Relaxed crystal structures

ZnFe3(P2O7)2 (P21/c), relaxed in r2SCAN+U:
{"group": "P2_1/c", "cell": {"a": 7.194, "b": 7.413, "c": 9.64, "beta": 112.11}, "sites": [["Zn", "2a", 0, 0, 0], ["Fe", "2b", 0.5, 0, 0], ["Fe", "4e", 0.3145, 0.1325, 0.4837], ["P", "4e", 0.076, 0.0874, 0.7013], ["P", "4e", 0.3568, 0.7036, 0.1871], ["O", "4e", 0.1324, 0.2337, 0.6141], ["O", "4e", 0.1428, 0.5525, 0.8396], ["O", "4e", 0.1515, 0.6023, 0.161], ["O", "4e", 0.1838, 0.1092, 0.8735], ["O", "4e", 0.2933, 0.6175, 0.6053], ["O", "4e", 0.4725, 0.5882, 0.1178], ["O", "4e", 0.4638, 0.71, 0.3581]]}

Fe2O(PO4) (C2/c), relaxed in r2SCAN+U:
{"group": "C2/c", "cell": {"a": 7.598, "b": 7.594, "c": 7.279, "beta": 121.05}, "sites": [["Fe", "4a", 0, 0, 0], ["Fe", "4d", 0.25, 0.25, 0.5], ["P", "4e", 0, 0.6247, 0.25], ["O", "4e", 0, 0.1128, 0.25], ["O", "8f", 0.3122, 0.0049, 0.1262], ["O", "8f", 0.9621, 0.7429, 0.3969]]}

Fe2O(PO4) (C2/c), relaxed in HSE06:
{"group": "C2/c", "cell": {"a": 7.57, "b": 7.568, "c": 7.271, "beta": 120.82}, "sites": [["Fe", "4a", 0, 0, 0], ["Fe", "4d", 0.25, 0.25, 0.5], ["P", "4e", 0, 0.6245, 0.25], ["O", "4e", 0, 0.1117, 0.25], ["O", "8f", 0.3123, 0.0048, 0.1261], ["O", "8f", 0.961, 0.743, 0.3961]]}

ZnFeO(PO4) (C2/c), relaxed in r2SCAN+U:
{"group": "C2/c", "cell": {"a": 7.619, "b": 7.625, "c": 7.174, "beta": 121.74}, "sites": [["Fe", "4a", 0, 0, 0], ["Zn", "4d", 0.25, 0.25, 0.5], ["P", "4e", 0, 0.6257, 0.25], ["O", "4e", 0, 0.1086, 0.25], ["O", "8f", 0.3109, 0.0055, 0.1269], ["O", "8f", 0.9653, 0.7442, 0.4012]]}

Fe2O(PO4) (I41md), relaxed in r2SCAN+U:
{"group": "I4_1md", "cell": {"a": 5.366, "c": 12.51}, "sites": [["Fe", "8b", 0, 0.2413, 0.125], ["P", "4a", 0, 0, 0.5029], ["O", "4a", 0, 0, 0.9993], ["O", "8b", 0, 0.2369, 0.4344], ["O", "8b", 0, 0.2612, 0.8198]]}

Fe2O(PO4) (I41/amd), relaxed in r2SCAN+U:
{"group": "I4_1/amd", "origin": 2, "cell": {"a": 5.367, "c": 12.503}, "sites": [["Fe", "8c", 0, 0, 0], ["P", "4b", 0, 0.25, 0.375], ["O", "4a", 0, 0.75, 0.125], ["O", "16h", 0, 0.0122, 0.3073]]}

Fe2O(PO4) (P4122), relaxed in r2SCAN+U:
{"group": "P4_122", "cell": {"a": 5.37, "c": 12.494}, "sites": [["Fe", "4a", 0, 0.2497, 0], ["Fe", "4b", 0.5, 0.2504, 0], ["P", "4c", 0.248, 0.248, 0.375], ["O", "4c", 0.7562, 0.7562, 0.375], ["O", "8d", 0.2463, 0.5128, 0.0579], ["O", "8d", 0.2464, 0.9884, 0.0566]]}

ZnFeO2 (Fdd2), relaxed in r2SCAN+U:
{"group": "Fdd2", "cell": {"a": 6.652, "b": 6.724, "c": 8.665}, "sites": [["Zn", "8a", 0, 0, 0], ["Fe", "8a", 0, 0, 0.4907], ["O", "16b", 0.0019, 0.2567, 0.3744]]}

ZnMnO2 (I-42d), relaxed in r2SCAN+U:
{"group": "I-42d", "cell": {"a": 4.67, "c": 9.179}, "sites": [["Zn", "4a", 0, 0, 0], ["Mn", "4b", 0, 0, 0.5], ["O", "8d", 0.2357, 0.25, 0.125]]}
